Relaxed surfaces of InPd3Sc4 (Im-3m)

Miller indices refer to the conventional cell with roughly a = 6.7 Å. A slab's termination, or an adsorbate's site, needn't be the most stable one. Unless it was free, the lattice is the bulk crystal's, which may come from another functional.

A (110) slab (3 In, 9 Pd and 12 Sc atoms), relaxed in r2SCAN with the first 8 atoms held:
24
Lattice="5.8217 0 0 -1.9406 5.4887 0 0 0 26.7835" pbc="T T F"
Sc 0.97 1.372 12.203
Pd 3.881 1.372 12.203
Pd 0 4.117 12.203
Sc 2.911 4.117 12.203
Pd 0 0 14.58
Sc 2.911 0 14.58
Sc -0.97 2.744 14.58
In 1.941 2.744 14.58
Sc 1.005 1.421 7.403
Sc 2.877 4.068 7.403
Pd 3.926 1.341 7.777
Pd -0.045 4.148 7.777
In 0 0 9.733
Pd 1.941 2.744 9.76
Sc 2.911 0 9.871
Sc -0.97 2.744 9.871
Pd 3.874 1.377 16.89
Pd 0.007 4.112 16.89
Sc 0.935 1.322 16.986
Sc 2.946 4.167 16.986
Pd 1.941 2.744 18.986
Sc 2.911 0 19.213
Sc -0.97 2.744 19.213
In 0 0 19.821

A (211) slab (4 In, 12 Pd and 16 Sc atoms), relaxed in r2SCAN:
32
Lattice="5.8217 0 0 0 9.5068 0 0 0 25.8775" pbc="T T F"
Sc 2.959 2.581 7.623
Pd 0.123 2.368 7.922
In 4.145 0.014 8.218
Sc 1.055 4.853 8.815
Sc 1.214 9.452 8.893
Pd 3.939 4.577 9.19
Sc 4.678 7.196 10.019
Pd 2.058 2.321 10.234
Sc 4.917 2.29 10.261
Pd 1.801 7.074 10.422
Sc 3 0.002 11.525
In 5.788 4.889 11.515
Pd 0.127 9.451 11.521
Sc 2.885 4.713 11.653
Pd 4.03 7.103 12.74
Sc 0.924 2.411 12.906
Sc 1.017 7.165 12.972
Pd 3.732 2.35 13.137
Sc 4.877 9.466 14.224
In 1.974 0.136 14.363
Pd 1.813 4.697 14.357
Sc 4.762 4.755 14.352
Pd 0.14 2.321 15.455
Sc 2.845 7.043 15.617
Pd 5.704 7.074 15.644
Sc 3.084 2.443 15.858
Pd 3.823 9.331 16.687
Sc 0.727 4.699 16.984
Sc 0.885 0.1 17.063
In 3.617 4.768 17.659
Pd 1.817 7.121 17.955
Sc 4.803 7.334 18.255

A (321) slab (6 In, 18 Pd and 24 Sc atoms), relaxed in r2SCAN with the first 16 atoms held:
48
Lattice="5.8217 0 0 -1.9406 14.5218 0 0 0 24.7813" pbc="T T F"
Pd 1.941 5.705 11.043
Sc 4.851 5.705 11.043
Sc 0.97 12.966 11.043
Pd 3.881 12.966 11.043
In 0 3.112 11.942
Sc 2.911 3.112 11.942
Sc -0.97 10.373 11.942
Pd 1.941 10.373 11.942
Sc 0.97 0.519 12.84
Pd 3.881 0.519 12.84
Pd 0 7.78 12.84
Sc 2.911 7.78 12.84
Sc 0.97 5.186 13.738
Pd 3.881 5.186 13.738
In 0 12.447 13.738
Sc 2.911 12.447 13.738
Sc -0.665 8.963 7.514
Sc 2.916 1.747 7.667
In 2.124 13.541 7.729
Pd 0.045 1.342 7.826
Pd 2.145 8.616 7.876
Sc 2.975 6.071 8.343
Sc -0.796 13.424 8.437
Pd 0.015 6.462 8.641
Sc 0.752 3.699 9.089
Sc 2.784 10.974 9.165
Pd 3.709 3.623 9.448
Pd -0.134 10.81 9.467
Sc 4.841 0.932 10.146
In 3.957 8.33 10.055
Pd 1.997 1.076 10.177
Sc 1.044 8.295 10.262
Sc 0.978 9.733 14.584
Pd 3.879 9.935 14.582
Pd 2.074 2.472 14.724
Sc 4.869 2.521 14.666
Pd -1.699 14.507 15.342
Sc 4.612 7.292 15.458
Sc 1.198 14.472 15.623
Pd 0.049 4.529 16.139
Pd 1.874 11.787 16.099
In 1.616 7.123 16.216
Sc 2.938 4.555 16.306
Sc -1.007 12.006 16.484
Pd -0.11 9.404 16.9
Sc 0.958 1.957 17.142
Sc 2.888 9.539 17.212
In 3.874 2.126 17.613

A (111) slab (6 In, 18 Pd and 24 Sc atoms), relaxed in r2SCAN with the first 16 atoms held:
48
Lattice="9.5068 0 0 4.7534 8.2331 0 0 0 25.5731" pbc="T T F"
In 4.753 2.744 11.331
Pd 9.507 2.744 11.331
Pd 7.13 6.861 11.331
Pd 11.883 6.861 11.331
Sc 0 0 12.301
Sc 4.753 0 12.301
Sc 2.377 4.117 12.301
Sc 7.13 4.117 12.301
Pd 2.377 1.372 13.272
Pd 7.13 1.372 13.272
Pd 4.753 5.489 13.272
In 9.507 5.489 13.272
Sc 4.753 2.744 14.242
Sc 9.507 2.744 14.242
Sc 7.13 6.861 14.242
Sc 11.883 6.861 14.242
In 9.507 5.489 7.292
In 0 0 7.367
Pd 2.318 1.338 7.931
Pd 7.189 1.338 7.931
Pd 4.753 5.556 7.931
Sc 4.753 2.744 8.408
Sc 9.507 2.752 8.549
Sc 7.136 6.857 8.549
Sc 11.877 6.857 8.549
Pd 4.753 0.037 9.511
Pd 2.409 4.098 9.511
Pd 7.098 4.098 9.511
Sc 9.507 5.489 10.304
Sc 2.272 1.312 10.439
Sc 7.235 1.312 10.439
Sc 4.753 5.61 10.439
Pd 7.171 4.14 15.222
Pd 11.842 4.14 15.222
Pd 9.507 8.185 15.222
In 0 0 15.298
Sc 2.479 1.431 16.228
Sc 7.028 1.431 16.228
Sc 4.753 5.371 16.228
Sc 9.507 5.489 16.161
Pd 9.507 2.663 16.937
Pd 7.059 6.902 16.937
Pd 11.954 6.902 16.937
In 4.753 2.744 17.827
Sc 7.369 4.254 17.947
Sc 11.645 4.254 17.947
Sc 9.507 7.958 17.947
Sc 0 0 18.101
